Relaxed structures: Fm-3m Co2MnSi(111) on R-3m Bi2GeTe4(0001)

4 cells of Co2MnSi(111) on 3 of Bi2GeTe4(0001), with [1-10] along [10-10]; the film is strained by −4.8% and −4.8% in the plane and +5.3% along its normal. The learned potential PET-MAD placed the film on the substrate, for up to three pairs of terminations. DFT then relaxed up to 6 Å on each side of the interface, with the rest of the substrate held and the rest of the film rigid, and the same atoms of each slab alone.

The strained slab of Fm-3m Co2MnSi(111) alone (32 Co, 16 Mn and 16 Si atoms), relaxed in r2SCAN+rVV10:
64
Lattice="0 7.5043 0 -6.4989 -3.7521 0 0 0 25.92" pbc="T T F"
Mn -3.262 -1.787 6.6
Mn -0.012 0.089 6.6
Mn -3.262 1.965 6.6
Mn -0.012 3.841 6.6
Co -5.428 -1.787 7.717
Co -2.179 0.089 7.717
Co -5.428 1.965 7.717
Co -2.179 3.841 7.717
Si -4.345 0.088 8.346
Si -1.096 1.964 8.346
Si -4.345 3.84 8.346
Si -1.096 5.716 8.346
Co -3.261 -1.787 9.242
Co -0.012 0.09 9.242
Co -3.261 1.966 9.242
Co -0.012 3.842 9.242
Mn -5.428 -1.787 10.084
Mn -2.179 0.089 10.084
Mn -5.428 1.965 10.084
Mn -2.179 3.841 10.084
Co -4.346 0.088 10.924
Co -1.096 1.964 10.924
Co -4.346 3.84 10.924
Co -1.096 5.716 10.924
Si -3.262 -1.788 11.725
Si -0.013 0.088 11.725
Si -3.262 1.964 11.725
Si -0.013 3.84 11.725
Co -5.429 -1.788 12.537
Co -2.179 0.088 12.537
Co -5.429 1.964 12.537
Co -2.179 3.84 12.537
Mn -4.346 0.088 13.383
Mn -1.096 1.964 13.383
Mn -4.346 3.84 13.383
Mn -1.096 5.716 13.383
Co -3.262 -1.788 14.23
Co -0.013 0.088 14.23
Co -3.262 1.964 14.23
Co -0.013 3.84 14.23
Si -5.429 -1.788 15.077
Si -2.179 0.088 15.077
Si -5.429 1.964 15.077
Si -2.179 3.84 15.077
Co -4.346 0.088 15.924
Co -1.096 1.964 15.924
Co -4.346 3.84 15.924
Co -1.096 5.716 15.924
Mn -3.262 -1.788 16.77
Mn -0.013 0.088 16.77
Mn -3.262 1.964 16.77
Mn -0.013 3.84 16.77
Co -5.429 -1.788 17.617
Co -2.179 0.088 17.617
Co -5.429 1.964 17.617
Co -2.179 3.84 17.617
Si -4.346 0.088 18.464
Si -1.096 1.964 18.464
Si -4.346 3.84 18.464
Si -1.096 5.716 18.464
Co -3.262 -1.788 19.311
Co -0.013 0.088 19.311
Co -3.262 1.964 19.311
Co -0.013 3.84 19.311

The interface (12 Bi, 32 Co, 6 Ge, 16 Mn, 16 Si and 24 Te atoms), relaxed in r2SCAN+rVV10:
106
Lattice="0 7.5043 0 -6.4989 -3.7521 0 0 0 53.76" pbc="T T F"
Te -4.33 -2.5 6.961
Te -6.496 1.252 6.961
Te -2.163 1.252 6.961
Bi -4.327 0.001 8.704
Bi -6.493 3.754 8.704
Bi -2.161 3.754 8.704
Te -6.497 -1.249 10.812
Te -2.164 -1.249 10.812
Te -4.331 2.503 10.812
Ge -4.333 -2.501 12.449
Ge -2.166 1.251 12.449
Ge 0 5.003 12.449
Te -4.333 0 14.096
Te 0 0 14.096
Te -2.166 3.752 14.096
Bi -2.166 -1.251 16.189
Bi -4.333 2.501 16.189
Bi 0 2.501 16.189
Te -4.333 -2.501 17.934
Te -2.166 1.251 17.934
Te 0 5.003 17.934
Te -4.333 0 21.056
Te 0 0 21.056
Te -2.166 3.752 21.056
Bi -2.166 -1.251 22.801
Bi -4.333 2.501 22.801
Bi 0 2.501 22.801
Te -4.333 -2.501 24.894
Te -2.166 1.251 24.894
Te 0 5.003 24.894
Ge -4.333 0 26.541
Ge 0 0 26.541
Ge -2.166 3.752 26.541
Te -2.128 -1.202 28.045
Te -4.274 2.458 28.199
Te -6.487 -1.207 28.255
Bi -0.459 4.851 30.043
Bi -2.481 1.365 30.461
Bi -3.53 4.23 30.74
Te -4.52 -0.109 32.001
Te -6.441 -3.411 32.729
Te -1.834 4.198 33.364
Co -4.181 4.186 34.237
Co -4.018 0.47 34.341
Co -0.744 2.211 34.364
Co -0.746 6.143 34.431
Mn -2.987 -1.429 35.191
Mn -6.162 0.43 35.204
Mn -2.965 2.337 35.228
Mn -6.198 -3.308 35.331
Co -5.12 -1.432 36.116
Co -1.882 0.443 36.108
Co -5.121 2.316 36.111
Co -1.855 4.21 36.094
Si -4.033 0.446 36.855
Si -0.788 2.319 36.868
Si -4.037 4.198 36.865
Si -0.786 6.08 36.884
Co -6.2 -3.303 37.734
Co -2.954 -1.432 37.704
Co -6.2 0.445 37.709
Co -2.951 2.328 37.71
Mn -5.115 -1.424 38.563
Mn -1.874 0.447 38.559
Mn -5.116 2.319 38.562
Mn -1.867 4.201 38.554
Co -4.033 0.449 39.41
Co -0.786 2.324 39.408
Co -4.034 4.2 39.407
Co -0.785 6.077 39.41
Si -6.2 -3.303 40.193
Si -2.951 -1.427 40.193
Si -6.2 0.449 40.193
Si -2.951 2.325 40.193
Co -5.117 -1.427 41.039
Co -1.867 0.449 41.039
Co -5.117 2.325 41.039
Co -1.867 4.201 41.039
Mn -4.034 0.449 41.886
Mn -0.784 2.325 41.886
Mn -4.034 4.201 41.886
Mn -0.784 6.077 41.886
Co -6.2 -3.303 42.733
Co -2.951 -1.427 42.733
Co -6.2 0.449 42.733
Co -2.951 2.325 42.733
Si -5.117 -1.427 43.58
Si -1.867 0.449 43.58
Si -5.117 2.325 43.58
Si -1.867 4.201 43.58
Co -4.034 0.449 44.426
Co -0.784 2.325 44.426
Co -4.034 4.201 44.426
Co -0.784 6.077 44.426
Mn -6.2 -3.303 45.273
Mn -2.951 -1.427 45.273
Mn -6.2 0.449 45.273
Mn -2.951 2.325 45.273
Co -5.117 -1.427 46.12
Co -1.867 0.449 46.12
Co -5.117 2.325 46.12
Co -1.867 4.201 46.12
Si -4.034 0.449 46.967
Si -0.784 2.325 46.967
Si -4.034 4.201 46.967
Si -0.784 6.077 46.967

The strained slab of Fm-3m Co2MnSi(111) alone (32 Co, 16 Mn and 16 Si atoms), relaxed in r2SCAN+rVV10:
64
Lattice="0 7.5043 0 -6.4989 -3.7521 0 0 0 25.92" pbc="T T F"
Co -4.095 0.319 6.731
Co -0.846 2.195 6.731
Co -4.095 4.071 6.731
Co -0.846 5.947 6.731
Mn -6.262 -3.434 7.609
Mn -3.012 -1.557 7.609
Mn -6.262 0.319 7.609
Mn -3.012 2.195 7.609
Co -5.178 -1.557 8.448
Co -1.929 0.319 8.448
Co -5.178 2.195 8.448
Co -1.929 4.071 8.448
Si -4.095 0.319 9.213
Si -0.846 2.195 9.213
Si -4.095 4.071 9.213
Si -0.846 5.947 9.213
Co -6.261 -3.433 10.073
Co -3.012 -1.557 10.073
Co -6.261 0.319 10.073
Co -3.012 2.195 10.073
Mn -5.178 -1.557 10.904
Mn -1.929 0.319 10.904
Mn -5.178 2.195 10.904
Mn -1.929 4.071 10.904
Co -4.095 0.319 11.755
Co -0.846 2.195 11.755
Co -4.095 4.071 11.755
Co -0.846 5.947 11.755
Si -6.261 -3.433 12.537
Si -3.012 -1.557 12.537
Si -6.261 0.319 12.537
Si -3.012 2.195 12.537
Co -5.178 -1.557 13.383
Co -1.929 0.319 13.383
Co -5.178 2.195 13.383
Co -1.929 4.071 13.383
Mn -4.095 0.319 14.23
Mn -0.846 2.195 14.23
Mn -4.095 4.071 14.23
Mn -0.846 5.947 14.23
Co -6.261 -3.433 15.077
Co -3.012 -1.557 15.077
Co -6.261 0.319 15.077
Co -3.012 2.195 15.077
Si -5.178 -1.557 15.924
Si -1.929 0.319 15.924
Si -5.178 2.195 15.924
Si -1.929 4.071 15.924
Co -4.095 0.319 16.77
Co -0.846 2.195 16.77
Co -4.095 4.071 16.77
Co -0.846 5.947 16.77
Mn -6.261 -3.433 17.617
Mn -3.012 -1.557 17.617
Mn -6.261 0.319 17.617
Mn -3.012 2.195 17.617
Co -5.178 -1.557 18.464
Co -1.929 0.319 18.464
Co -5.178 2.195 18.464
Co -1.929 4.071 18.464
Si -4.095 0.319 19.311
Si -0.846 2.195 19.311
Si -4.095 4.071 19.311
Si -0.846 5.947 19.311

The interface (12 Bi, 32 Co, 6 Ge, 16 Mn, 16 Si and 24 Te atoms), relaxed in r2SCAN+rVV10:
106
Lattice="0 7.5043 0 -6.4989 -3.7521 0 0 0 53.76" pbc="T T F"
Te -4.33 -2.5 6.721
Te -6.496 1.252 6.721
Te -2.163 1.252 6.721
Bi -4.327 0.001 8.464
Bi -6.493 3.754 8.464
Bi -2.161 3.754 8.464
Te -6.497 -1.249 10.572
Te -2.164 -1.249 10.572
Te -4.331 2.503 10.572
Ge -4.333 -2.501 12.209
Ge -2.166 1.251 12.209
Ge 0 5.003 12.209
Te -4.333 0 13.856
Te 0 0 13.856
Te -2.166 3.752 13.856
Bi -2.166 -1.251 15.948
Bi -4.333 2.501 15.948
Bi 0 2.501 15.948
Te -4.333 -2.501 17.694
Te -2.166 1.251 17.694
Te 0 5.003 17.694
Te -4.333 0 20.815
Te 0 0 20.815
Te -2.166 3.752 20.815
Bi -2.166 -1.251 22.561
Bi -4.333 2.501 22.561
Bi 0 2.501 22.561
Te -4.333 -2.501 24.654
Te -2.166 1.251 24.654
Te 0 5.003 24.654
Ge -4.333 0 26.301
Ge 0 0 26.301
Ge -2.166 3.752 26.301
Te -6.482 -1.266 27.946
Te -4.315 2.519 27.944
Te -2.19 -1.25 27.96
Bi -4.28 5.025 29.986
Bi -6.486 1.24 30.062
Bi -2.174 1.269 30.069
Te -4.329 0.031 31.826
Te -2.122 3.766 31.836
Te -0.013 7.481 31.813
Si -0.645 7.016 34.549
Si -3.909 1.374 34.568
Si -0.64 3.271 34.575
Si -3.903 5.152 34.599
Co -6.065 -2.357 35.289
Co -2.806 -0.489 35.293
Co -6.069 1.39 35.29
Co -2.826 3.258 35.281
Mn -1.732 1.393 35.927
Mn -4.984 3.266 35.94
Mn -1.734 5.134 35.944
Mn -4.979 -0.483 35.96
Co -3.899 1.387 36.94
Co -0.647 3.266 36.938
Co -3.898 5.144 36.946
Co -0.649 7.019 36.932
Si -6.066 -2.364 37.718
Si -2.81 -0.486 37.719
Si -6.065 1.392 37.718
Si -2.815 3.264 37.704
Co -4.98 -0.487 38.509
Co -1.731 1.391 38.502
Co -4.978 3.265 38.505
Co -1.732 5.139 38.506
Mn -3.895 1.39 39.384
Mn -0.647 3.265 39.384
Mn -3.896 5.141 39.387
Mn -0.646 7.019 39.38
Co -6.062 -2.362 40.193
Co -2.812 -0.486 40.193
Co -6.062 1.39 40.193
Co -2.812 3.266 40.193
Si -4.979 -0.486 41.039
Si -1.729 1.39 41.039
Si -4.979 3.266 41.039
Si -1.729 5.142 41.039
Co -3.895 1.39 41.886
Co -0.646 3.266 41.886
Co -3.895 5.142 41.886
Co -0.646 7.018 41.886
Mn -6.062 -2.362 42.733
Mn -2.812 -0.486 42.733
Mn -6.062 1.39 42.733
Mn -2.812 3.266 42.733
Co -4.979 -0.486 43.58
Co -1.729 1.39 43.58
Co -4.979 3.266 43.58
Co -1.729 5.142 43.58
Si -3.895 1.39 44.426
Si -0.646 3.266 44.426
Si -3.895 5.142 44.426
Si -0.646 7.018 44.426
Co -6.062 -2.362 45.273
Co -2.812 -0.486 45.273
Co -6.062 1.39 45.273
Co -2.812 3.266 45.273
Mn -4.979 -0.486 46.12
Mn -1.729 1.39 46.12
Mn -4.979 3.266 46.12
Mn -1.729 5.142 46.12
Co -3.895 1.39 46.966
Co -0.646 3.266 46.966
Co -3.895 5.142 46.966
Co -0.646 7.018 46.966

The strained slab of Fm-3m Co2MnSi(111) alone (32 Co, 16 Mn and 16 Si atoms), relaxed in r2SCAN+rVV10:
64
Lattice="0 7.5043 0 -6.4989 -3.7521 0 0 0 25.92" pbc="T T F"
Si -4.134 1.261 6.93
Si -0.885 3.137 6.93
Si -4.134 5.013 6.93
Si -0.885 6.889 6.93
Co -6.302 -2.493 7.63
Co -3.052 -0.617 7.63
Co -6.302 1.259 7.63
Co -3.052 3.135 7.63
Mn -5.218 -0.616 8.288
Mn -1.968 1.261 8.288
Mn -5.218 3.137 8.288
Mn -1.968 5.013 8.288
Co -4.134 1.262 9.286
Co -0.884 3.138 9.287
Co -4.134 5.014 9.286
Co -0.884 6.89 9.287
Si -6.301 -2.491 10.06
Si -3.051 -0.615 10.06
Si -6.301 1.261 10.06
Si -3.051 3.137 10.06
Co -5.218 -0.616 10.851
Co -1.968 1.26 10.851
Co -5.218 3.136 10.851
Co -1.968 5.013 10.851
Mn -4.134 1.261 11.73
Mn -0.885 3.137 11.73
Mn -4.134 5.013 11.73
Mn -0.885 6.889 11.73
Co -6.301 -2.491 12.537
Co -3.051 -0.615 12.537
Co -6.301 1.261 12.537
Co -3.051 3.137 12.537
Si -5.217 -0.615 13.383
Si -1.968 1.261 13.383
Si -5.217 3.137 13.383
Si -1.968 5.013 13.383
Co -4.134 1.261 14.23
Co -0.885 3.137 14.23
Co -4.134 5.013 14.23
Co -0.885 6.889 14.23
Mn -6.301 -2.491 15.077
Mn -3.051 -0.615 15.077
Mn -6.301 1.261 15.077
Mn -3.051 3.137 15.077
Co -5.217 -0.615 15.924
Co -1.968 1.261 15.924
Co -5.217 3.137 15.924
Co -1.968 5.013 15.924
Si -4.134 1.261 16.77
Si -0.885 3.137 16.77
Si -4.134 5.013 16.77
Si -0.885 6.889 16.77
Co -6.301 -2.491 17.617
Co -3.051 -0.615 17.617
Co -6.301 1.261 17.617
Co -3.051 3.137 17.617
Mn -5.217 -0.615 18.464
Mn -1.968 1.261 18.464
Mn -5.217 3.137 18.464
Mn -1.968 5.013 18.464
Co -4.134 1.261 19.311
Co -0.885 3.137 19.311
Co -4.134 5.013 19.311
Co -0.885 6.889 19.311
